Relaxed crystal structures

ZrWS5 (Cmcm), relaxed in r2SCAN+rVV10:
{"group": "Cmcm", "cell": {"a": 3.588, "b": 30.235, "c": 5.356}, "sites": [["Zr", "4c", 0, 0.2054, 0.25], ["W", "4a", 0, 0, 0], ["S", "4c", 0, 0.538, 0.25], ["S", "4c", 0, 0.7673, 0.25], ["S", "4c", 0, 0.9361, 0.25], ["S", "8f", 0, 0.3468, 0.5566]]}

ZrWS5 (Pmn21), relaxed in r2SCAN+rVV10:
{"group": "Pmn2_1", "cell": {"a": 3.427, "b": 15.445, "c": 5.315}, "sites": [["Zr", "2a", 0, 0.0884, 0], ["S", "2a", 0, 0.0355, 0.5], ["S", "2a", 0, 0.8063, 0.3047], ["S", "2a", 0, 0.8062, 0.6948], ["W", "2a", 0, 0.5, 0.663], ["S", "2a", 0, 0.4003, 0.0034], ["S", "2a", 0, 0.599, 0.0034]]}

ZrWS5 (Pc), relaxed in r2SCAN+rVV10:
{"group": "Pc", "cell": {"a": 14.222, "b": 15.766, "c": 6.351, "beta": 96.99}, "sites": [["Zr", "2a", 0, 0.0896, 0], ["Zr", "2a", 0.2001, 0.0897, 0.3997], ["Zr", "2a", 0.4002, 0.0897, 0.7989], ["Zr", "2a", 0.6002, 0.0896, 0.1985], ["Zr", "2a", 0.8001, 0.0895, 0.5993], ["S", "2a", 0.1003, 0.0306, 0.7], ["S", "2a", 0.3001, 0.0308, 0.0993], ["S", "2a", 0.4999, 0.0306, 0.4986], ["S", "2a", 0.7, 0.0303, 0.8988], ["S", "2a", 0.9002, 0.0303, 0.2997], ["S", "2a", 0.9459, 0.8082, 0.1895], ["S", "2a", 0.1454, 0.8077, 0.5893], ["S", "2a", 0.3466, 0.8095, 0.9856], ["S", "2a", 0.5478, 0.8111, 0.3833], ["S", "2a", 0.7475, 0.8104, 0.7856], ["S", "2a", 0.8522, 0.8116, 0.4147], ["S", "2a", 0.0524, 0.8115, 0.8162], ["S", "2a", 0.2538, 0.8094, 0.213], ["S", "2a", 0.4545, 0.808, 0.6094], ["S", "2a", 0.6535, 0.8093, 0.0104], ["W", "2a", 0.0268, 0.5002, 0.0105], ["W", "2a", 0.2268, 0.5002, 0.3109], ["W", "2a", 0.4265, 0.5002, 0.6115], ["W", "2a", 0.6265, 0.5002, 0.9115], ["W", "2a", 0.8267, 0.5, 0.2108], ["S", "2a", 0.0942, 0.4024, 0.2777], ["S", "2a", 0.2939, 0.4024, 0.5781], ["S", "2a", 0.4936, 0.4022, 0.8785], ["S", "2a", 0.6935, 0.402, 0.1782], ["S", "2a", 0.8937, 0.4017, 0.4776], ["S", "2a", 0.0939, 0.5986, 0.2779], ["S", "2a", 0.2938, 0.5986, 0.5786], ["S", "2a", 0.4937, 0.5984, 0.8794], ["S", "2a", 0.6939, 0.598, 0.1794], ["S", "2a", 0.8942, 0.5977, 0.4783]]}

ZrWS5 (P1), relaxed in r2SCAN+rVV10:
{"group": "P1", "cell": {"a": 8.626, "b": 10.933, "c": 15.759, "alpha": 88.29, "beta": 91.51, "gamma": 107.2}, "sites": [["Zr", "1a", 0, 0, 0.088], ["Zr", "1a", 0.1998, 0.5994, 0.0878], ["Zr", "1a", 0.4006, 0.2006, 0.0877], ["Zr", "1a", 0.5999, 0.7998, 0.0883], ["Zr", "1a", 0.8002, 0.4001, 0.0878], ["Zr", "1a", 0.4941, 0.5061, 0.9112], ["Zr", "1a", 0.6938, 0.106, 0.9113], ["Zr", "1a", 0.8941, 0.7063, 0.9108], ["Zr", "1a", 0.0935, 0.3056, 0.9116], ["Zr", "1a", 0.2942, 0.9067, 0.9112], ["S", "1a", 0.0976, 0.8017, 0.0319], ["S", "1a", 0.2983, 0.4018, 0.0324], ["S", "1a", 0.4986, 0.0021, 0.0323], ["S", "1a", 0.6984, 0.6022, 0.0322], ["S", "1a", 0.8979, 0.2017, 0.0327], ["S", "1a", 0.5961, 0.3043, 0.9665], ["S", "1a", 0.7957, 0.9039, 0.967], ["S", "1a", -0.0047, 0.504, 0.9668], ["S", "1a", 0.1959, 0.1043, 0.9669], ["S", "1a", 0.3964, 0.7044, 0.9671], ["S", "1a", 0.0488, 0.8881, 0.8077], ["S", "1a", 0.2465, 0.4909, 0.8121], ["S", "1a", 0.4481, 0.0903, 0.8092], ["S", "1a", 0.6476, 0.6886, 0.8086], ["S", "1a", 0.8491, 0.2871, 0.8082], ["S", "1a", 0.1352, 0.73, 0.8105], ["S", "1a", 0.3304, 0.332, 0.8077], ["S", "1a", 0.5326, 0.9315, 0.8084], ["S", "1a", 0.7331, 0.5302, 0.8088], ["S", "1a", 0.9325, 0.1276, 0.8107], ["S", "1a", 0.5617, 0.3783, 0.1888], ["S", "1a", 0.7608, 0.9758, 0.1903], ["S", "1a", 0.9616, 0.5744, 0.1907], ["S", "1a", 0.1636, 0.1741, 0.1915], ["S", "1a", 0.3587, 0.7764, 0.1882], ["S", "1a", 0.6453, 0.2189, 0.1909], ["S", "1a", 0.8464, 0.8174, 0.1906], ["S", "1a", 0.0459, 0.4155, 0.1897], ["S", "1a", 0.2478, 0.0154, 0.1872], ["S", "1a", 0.4449, 0.6182, 0.1915], ["W", "1a", 0.0396, 0.0329, 0.5012], ["W", "1a", 0.0396, 0.5329, 0.498], ["W", "1a", 0.2399, 0.3327, 0.4985], ["W", "1a", 0.2398, 0.8326, 0.5003], ["W", "1a", 0.4399, 0.1325, 0.5005], ["W", "1a", 0.4399, 0.6327, 0.4986], ["W", "1a", 0.6397, 0.4327, 0.498], ["W", "1a", 0.6398, 0.9326, 0.5012], ["W", "1a", 0.8397, 0.2329, 0.4997], ["W", "1a", 0.8397, 0.7328, 0.4995], ["S", "1a", 0.2364, 0.0043, 0.4033], ["S", "1a", 0.2374, 0.5044, 0.4], ["S", "1a", 0.4364, 0.3024, 0.4009], ["S", "1a", 0.4381, 0.8056, 0.4023], ["S", "1a", 0.6365, 0.103, 0.4028], ["S", "1a", 0.6379, 0.605, 0.4004], ["S", "1a", 0.8367, 0.4033, 0.4001], ["S", "1a", 0.8371, 0.9052, 0.4031], ["S", "1a", 0.0357, 0.2029, 0.4019], ["S", "1a", 0.0376, 0.7058, 0.4011], ["S", "1a", 0.2443, -0.0029, 0.599], ["S", "1a", 0.2436, 0.4973, 0.5958], ["S", "1a", 0.4445, 0.2985, 0.5969], ["S", "1a", 0.443, 0.7955, 0.5982], ["S", "1a", 0.6446, 0.0982, 0.5989], ["S", "1a", 0.643, 0.5964, 0.5963], ["S", "1a", 0.8439, 0.3988, 0.5962], ["S", "1a", 0.8435, 0.8964, 0.5991], ["S", "1a", 0.045, 0.1993, 0.5979], ["S", "1a", 0.0429, 0.6961, 0.597]]}

ZrWS5 (P4/n), relaxed in r2SCAN+rVV10:
{"group": "P4/n", "origin": 2, "cell": {"a": 8.185, "c": 5.049}, "sites": [["Zr", "2c", 0.25, 0.25, 0.345], ["W", "2b", 0.25, 0.75, 0.5], ["S", "2c", 0.25, 0.25, 0.803], ["S", "8g", 0.3386, 0.5515, 0.245]]}

ZrWS5 (P21/m), relaxed in r2SCAN+rVV10:
{"group": "P2_1/m", "cell": {"a": 8.888, "b": 3.451, "c": 9.917, "beta": 112.49}, "sites": [["Zr", "2e", 0.224, 0.25, 0.137], ["W", "2e", 0.046, 0.75, 0.4088], ["S", "2e", 1.0094, 0.75, 0.1409], ["S", "2e", 0.4568, 0.75, 0.2433], ["S", "2e", 0.3446, 0.75, 0.0159], ["S", "2e", 0.2498, 0.25, 0.4161], ["S", "2e", 0.8402, 0.25, 0.3307]]}

ZrWS5 (Pc), relaxed in r2SCAN+rVV10:
{"group": "Pc", "cell": {"a": 11.614, "b": 15.756, "c": 6.353, "beta": 76.32}, "sites": [["Zr", "2a", 0, 0.0903, 0], ["Zr", "2a", 0.25, 0.0906, 0.2499], ["Zr", "2a", 0.5, 0.0905, 0.4994], ["Zr", "2a", 0.75, 0.0902, 0.7495], ["S", "2a", 0.8751, 0.0291, 0.3747], ["S", "2a", 0.1254, 0.0294, 0.6249], ["S", "2a", 0.3749, 0.0295, 0.8746], ["S", "2a", 0.6246, 0.0292, 0.1244], ["S", "2a", 0.9348, 0.8091, 0.2275], ["S", "2a", 0.1836, 0.8078, 0.4789], ["S", "2a", 0.4351, 0.8097, 0.7247], ["S", "2a", 0.6863, 0.8111, 0.9732], ["S", "2a", 0.814, 0.8108, 0.5249], ["S", "2a", 0.0638, 0.8114, 0.7774], ["S", "2a", 0.3155, 0.8091, 0.0236], ["S", "2a", 0.5658, 0.8084, 0.2709], ["W", "2a", 0.0347, 0.5002, 0.0086], ["W", "2a", 0.2847, 0.5003, 0.1339], ["W", "2a", 0.5345, 0.5003, 0.2594], ["W", "2a", 0.7845, 0.5001, 0.384], ["S", "2a", 0.1191, 0.4024, 0.2183], ["S", "2a", 0.3687, 0.4024, 0.3436], ["S", "2a", 0.6183, 0.4021, 0.4689], ["S", "2a", 0.8683, 0.4017, 0.5933], ["S", "2a", 0.1186, 0.5986, 0.2186], ["S", "2a", 0.3686, 0.5987, 0.3443], ["S", "2a", 0.6186, 0.5984, 0.4699], ["S", "2a", 0.869, 0.5979, 0.5941]]}

ZrWS5 (Pmn21), relaxed in r2SCAN+rVV10:
{"group": "Pmn2_1", "cell": {"a": 3.43, "b": 76.311, "c": 5.31}, "sites": [["Zr", "2a", 0, 0.0179, 0], ["S", "2a", 0, 0.0072, 0.4998], ["S", "2a", 0, 0.961, 0.3024], ["S", "2a", 0, 0.9606, 0.6931], ["Zr", "2a", 0, 0.1364, 0.2212], ["S", "2a", 0, 0.1257, 0.7205], ["S", "2a", 0, 0.0791, 0.5275], ["S", "2a", 0, 0.0795, 0.9182], ["Zr", "2a", 0, 0.8994, 0.2204], ["S", "2a", 0, 0.8887, 0.721], ["S", "2a", 0, 0.8425, 0.5234], ["S", "2a", 0, 0.8421, 0.9141], ["Zr", "2a", 0, 0.2549, 0.4421], ["S", "2a", 0, 0.2442, 0.9418], ["S", "2a", 0, 0.1976, 0.7486], ["S", "2a", 0, 0.198, 0.1393], ["Zr", "2a", 0, 0.7809, 0.4416], ["S", "2a", 0, 0.7702, 0.942], ["S", "2a", 0, 0.7238, 0.7465], ["S", "2a", 0, 0.7238, 0.1371], ["W", "2a", 0, 0.3382, 0.1049], ["S", "2a", 0, 0.3181, 0.4456], ["S", "2a", 0, 0.3583, 0.4456], ["W", "2a", 0, 0.4191, 0.4225], ["S", "2a", 0, 0.399, 0.0818], ["S", "2a", 0, 0.4392, 0.0818], ["W", "2a", 0, 0.5, 0.1047], ["S", "2a", 0, 0.4799, 0.4454], ["S", "2a", 0, 0.5201, 0.4454], ["W", "2a", 0, 0.5809, 0.4225], ["S", "2a", 0, 0.5608, 0.0818], ["S", "2a", 0, 0.601, 0.0818], ["W", "2a", 0, 0.6618, 0.1048], ["S", "2a", 0, 0.6417, 0.4454], ["S", "2a", 0, 0.6818, 0.4455]]}

ZrWS5 (P21/m), relaxed in r2SCAN+rVV10:
{"group": "P2_1/m", "cell": {"a": 5.476, "b": 3.46, "c": 15.316, "beta": 95.95}, "sites": [["Zr", "2e", 0.7752, 0.25, 0.0877], ["S", "2e", 0.2607, 0.25, 0.0367], ["S", "2e", 0.0042, 0.25, 0.8064], ["S", "2e", 0.3831, 0.25, 0.8061], ["W", "2e", 0.1992, 0.25, 0.5058], ["S", "2e", 0.1298, 0.75, 0.6106], ["S", "2e", 0.6158, 0.25, 0.5835]]}

ZrWS5 (Pc), relaxed in r2SCAN+rVV10:
{"group": "Pc", "cell": {"a": 8.529, "b": 15.719, "c": 6.35, "beta": 95.75}, "sites": [["Zr", "2a", 0, 0.0917, 0], ["Zr", "2a", 0.3334, 0.0913, 0.6663], ["Zr", "2a", 0.6668, 0.0919, 0.333], ["W", "2a", -0.0469, 0.4997, 0.463], ["W", "2a", 0.2866, 0.5002, 0.2963], ["W", "2a", 0.6199, 0.4996, 0.6299], ["S", "2a", 0.0842, 0.1913, 0.7051], ["S", "2a", 0.1663, 0.0272, 0.3332], ["S", "2a", 0.2515, 0.1888, 0.9642], ["S", "2a", 0.1743, 0.4015, 0.522], ["S", "2a", 0.1732, 0.4022, 0.0231], ["S", "2a", 0.4156, 0.1893, 0.3689], ["S", "2a", 0.5008, 0.0273, 0.9994], ["S", "2a", 0.5826, 0.1914, 0.6285], ["S", "2a", 0.5072, 0.4015, 0.8569], ["S", "2a", 0.5075, 0.4022, 0.3556], ["S", "2a", 0.7511, 0.1914, 0.037], ["S", "2a", 0.8332, 0.0274, 0.6665], ["S", "2a", 0.9169, 0.1899, 0.2981], ["S", "2a", 0.8406, 0.4012, 0.6896], ["S", "2a", 0.8401, 0.4025, 0.1891]]}
